Relaxed structures: LaY2In3Se6

The La and Y atoms of LaY2In3Se6 were arranged in different patterns on the sites that they share. All patterns used one cell of 24 atoms with 6 of these sites, and the atoms and the lattice relaxed.

LaY2In3Se6 (C2/m), C2/m order with 67% unlike pairs, relaxed in HSE06 (VASP):
{"group": "C2/m", "cell": {"a": 7.308, "b": 12.644, "c": 8.089, "beta": 107.48}, "sites": [["In", "2d", 0, 0.5, 0.5], ["In", "4h", 0, 0.1651, 0.5], ["La", "2a", 0, 0, 0], ["Se", "4i", 0.2228, 0.5, 0.2066], ["Se", "8j", 0.2431, 0.1731, 0.2102], ["Y", "4g", 0, 0.3334, 0]]}

LaY2In3Se6 (C2/m), C2/m order with 67% unlike pairs, relaxed in PBEsol (VASP):
{"group": "C2/m", "cell": {"a": 7.198, "b": 12.424, "c": 7.928, "beta": 107.33}, "sites": [["In", "2d", 0, 0.5, 0.5], ["In", "4h", 0, 0.1643, 0.5], ["La", "2a", 0, 0, 0], ["Se", "4i", 0.2239, 0.5, 0.2122], ["Se", "8j", 0.2441, 0.173, 0.2166], ["Y", "4g", 0, 0.3332, 0]]}

LaY2In3Se6 (C2/m), C2/m order with 67% unlike pairs, relaxed in r2SCAN (VASP):
{"group": "C2/m", "cell": {"a": 7.324, "b": 12.656, "c": 8.062, "beta": 107.41}, "sites": [["In", "2d", 0, 0.5, 0.5], ["In", "4h", 0, 0.1656, 0.5], ["La", "2a", 0, 0, 0], ["Se", "4i", 0.2226, 0.5, 0.2077], ["Se", "8j", 0.2428, 0.1732, 0.2117], ["Y", "4g", 0, 0.3334, 0]]}

LaY2In3Se6 (C2/m), C2/m order with 56% unlike pairs, relaxed in HSE06 (VASP):
{"group": "C2/m", "cell": {"a": 15.697, "b": 12.641, "c": 7.311, "beta": 99.07}, "sites": [["In", "4i", 0.2391, 0, 0.7392], ["In", "8j", 0.2426, 0.3323, 0.7435], ["La", "4g", 0, 0.3305, 0], ["Se", "4i", 0.1025, 0, 0.3655], ["Se", "4i", 0.1067, 0.5, 0.8581], ["Se", "8j", 0.1031, 0.3318, 0.3811], ["Se", "8j", 0.1041, 0.1591, 0.8611], ["Y", "2a", 0, 0, 0], ["Y", "2d", 0, 0.5, 0.5], ["Y", "4h", 0, 0.1637, 0.5]]}

LaY2In3Se6 (C2/m), C2/m order with 56% unlike pairs, relaxed in PBEsol (VASP):
{"group": "C2/m", "cell": {"a": 15.356, "b": 12.426, "c": 7.199, "beta": 99.3}, "sites": [["In", "4i", 0.2453, 0, 0.7418], ["In", "8j", 0.247, 0.3319, 0.7476], ["La", "4g", 0, 0.3304, 0], ["Se", "4i", 0.1063, 0, 0.3671], ["Se", "4i", 0.1103, 0.5, 0.8609], ["Se", "8j", 0.1064, 0.3319, 0.3827], ["Se", "8j", 0.1075, 0.1593, 0.8633], ["Y", "2a", 0, 0, 0], ["Y", "2d", 0, 0.5, 0.5], ["Y", "4h", 0, 0.1633, 0.5]]}

LaY2In3Se6 (C2/m), C2/m order with 56% unlike pairs, relaxed in r2SCAN (VASP):
{"group": "C2/m", "cell": {"a": 15.678, "b": 12.646, "c": 7.324, "beta": 99.28}, "sites": [["In", "4i", 0.2376, 0, 0.7393], ["In", "8j", 0.2412, 0.3324, 0.7423], ["La", "4g", 0, 0.3306, 0], ["Se", "4i", 0.1032, 0, 0.3666], ["Se", "4i", 0.1075, 0.5, 0.8588], ["Se", "8j", 0.1036, 0.3318, 0.382], ["Se", "8j", 0.1046, 0.1592, 0.862], ["Y", "2a", 0, 0, 0], ["Y", "2d", 0, 0.5, 0.5], ["Y", "4h", 0, 0.1637, 0.5]]}

LaY2In3Se6 (C2/c), relaxed in PBEsol (VASP):
{"group": "C2/c", "cell": {"a": 15.341, "b": 12.46, "c": 7.176, "beta": 99.06}, "sites": [["In", "4c", 0.25, 0.25, 0], ["In", "8f", 0.2478, 0.4179, 0.4952], ["La", "4e", 0, 0.087, 0.75], ["Se", "8f", 0.106, 0.418, 0.1161], ["Se", "8f", 0.1081, 0.2593, 0.6147], ["Se", "8f", 0.1084, 0.0913, 0.1307], ["Y", "4e", 0, 0.2563, 0.25], ["Y", "4e", 0, 0.42, 0.75]]}

LaY2In3Se6 (C2/c), relaxed in r2SCAN (VASP):
{"group": "C2/c", "cell": {"a": 15.598, "b": 12.691, "c": 7.302, "beta": 99.02}, "sites": [["In", "4c", 0.25, 0.25, 0], ["In", "8f", 0.2445, 0.4174, 0.4979], ["La", "4e", 0, 0.0864, 0.75], ["Se", "8f", 0.1035, 0.4182, 0.1155], ["Se", "8f", 0.1055, 0.2598, 0.6137], ["Se", "8f", 0.1061, 0.0919, 0.1293], ["Y", "4e", 0, 0.2556, 0.25], ["Y", "4e", 0, 0.4198, 0.75]]}
